Relaxed structures: P-3m1 Ho2O2Se(0001) on P63/mmc MoS2(0001)

3 cells of Ho2O2Se(0001) on 4 of MoS2(0001), with [01-10] along [11-20]; the film is strained by −3.3% and −3.3% in the plane and +2.5% along its normal. The learned potential PET-MAD placed the film on the substrate, for up to three pairs of terminations. DFT then relaxed up to 6 Å on each side of the interface, with the rest of the substrate held and the rest of the film rigid, and the same atoms of each slab alone.

The interface (18 Ho, 16 Mo, 18 O, 32 S and 9 Se atoms), relaxed in r2SCAN+rVV10:
93
Lattice="6.3495 0 0 -3.1748 5.4989 0 0 0 57.6" pbc="T T F"
S 1.586 0.918 6.975
S 4.761 0.918 6.975
S -0.001 3.667 6.975
S 3.174 3.667 6.975
Mo -0.002 1.833 8.53
Mo 3.173 1.833 8.53
Mo -1.59 4.583 8.53
Mo 1.585 4.583 8.53
S 1.585 0.918 10.086
S 4.76 0.918 10.086
S -0.002 3.668 10.086
S 3.173 3.668 10.086
S 0 1.833 13.136
S 3.175 1.833 13.136
S -1.587 4.582 13.136
S 1.587 4.582 13.136
Mo 1.587 0.916 14.691
Mo 4.762 0.916 14.691
Mo 0 3.666 14.691
Mo 3.175 3.666 14.691
S 0 1.833 16.247
S 3.175 1.833 16.247
S -1.587 4.582 16.247
S 1.587 4.582 16.247
S 1.587 0.916 19.337
S 4.762 0.916 19.337
S 0 3.666 19.337
S 3.175 3.666 19.337
Mo 0 1.833 20.892
Mo 3.175 1.833 20.892
Mo -1.587 4.582 20.892
Mo 1.587 4.582 20.892
S 1.587 0.916 22.448
S 4.762 0.916 22.448
S 0 3.666 22.448
S 3.175 3.666 22.448
S 0.008 1.833 25.495
S 3.19 1.832 25.495
S -1.568 4.59 25.495
S 1.607 4.576 25.494
Mo 4.772 0.909 27.049
Mo 0.016 3.666 27.049
Mo 3.2 3.664 27.049
Mo 1.6 0.925 27.05
S -0.005 1.833 28.602
S 3.19 1.833 28.611
S -1.563 4.601 28.603
S 1.616 4.564 28.599
O 1.099 1.751 31.483
O 4.255 3.573 31.481
O 1.08 5.428 31.485
Ho 5.321 1.752 32.084
Ho 2.145 3.584 32.087
Ho -1.031 5.416 32.082
Se 3.203 1.751 34.077
Se 0.028 3.584 34.076
Se 3.204 5.417 34.076
Ho 1.088 1.751 36.073
Ho 4.262 3.584 36.073
Ho 1.087 5.417 36.073
O 5.32 1.751 36.671
O 2.146 3.584 36.671
O -1.029 5.417 36.671
O 1.086 1.752 38.373
O 4.261 3.585 38.373
O 1.086 5.418 38.373
Ho 5.32 1.752 38.973
Ho 2.145 3.585 38.973
Ho -1.03 5.418 38.973
Se 3.204 1.75 40.979
Se 0.029 3.583 40.979
Se 3.204 5.416 40.979
Ho 1.087 1.751 42.986
Ho 4.262 3.584 42.986
Ho 1.087 5.417 42.986
O 5.32 1.751 43.585
O 2.146 3.584 43.585
O -1.029 5.417 43.585
O 1.086 1.752 45.287
O 4.261 3.585 45.287
O 1.086 5.418 45.287
Ho 5.317 1.751 45.909
Ho 2.142 3.584 45.909
Ho -1.032 5.417 45.909
Se 3.204 1.751 47.937
Se 0.029 3.584 47.937
Se 3.204 5.417 47.937
Ho 1.087 1.749 49.969
Ho 4.262 3.582 49.969
Ho 1.087 5.415 49.969
O 5.321 1.75 50.6
O 2.146 3.583 50.6
O -1.029 5.416 50.6

The strained slab of P-3m1 Ho2O2Se(0001) alone (18 Ho, 18 O and 9 Se atoms), relaxed in r2SCAN+rVV10:
45
Lattice="6.3495 0 0 -3.1748 5.4989 0 0 0 33.6" pbc="T T F"
O 1.089 1.749 7.278
O 4.264 3.582 7.278
O 1.089 5.415 7.278
Ho 5.322 1.749 7.9
Ho 2.147 3.582 7.9
Ho -1.028 5.415 7.9
Se 3.205 1.749 9.894
Se 0.031 3.582 9.894
Se 3.205 5.414 9.894
Ho 1.089 1.748 11.893
Ho 4.264 3.582 11.893
Ho 1.089 5.414 11.893
O 5.322 1.748 12.492
O 2.147 3.581 12.492
O -1.028 5.414 12.492
O 1.088 1.749 14.193
O 4.263 3.582 14.193
O 1.088 5.415 14.193
Ho 5.322 1.749 14.793
Ho 2.147 3.582 14.793
Ho -1.028 5.415 14.793
Se 3.206 1.748 16.799
Se 0.031 3.581 16.799
Se 3.206 5.413 16.799
Ho 1.089 1.748 18.806
Ho 4.264 3.581 18.806
Ho 1.089 5.414 18.806
O 5.322 1.748 19.406
O 2.147 3.581 19.406
O -1.028 5.414 19.406
O 1.088 1.749 21.107
O 4.263 3.582 21.107
O 1.088 5.415 21.107
Ho 5.319 1.748 21.729
Ho 2.144 3.581 21.729
Ho -1.03 5.414 21.729
Se 3.206 1.749 23.758
Se 0.031 3.582 23.758
Se 3.206 5.415 23.758
Ho 1.089 1.746 25.789
Ho 4.263 3.579 25.789
Ho 1.089 5.412 25.789
O 5.323 1.747 26.421
O 2.148 3.58 26.421
O -1.027 5.413 26.421
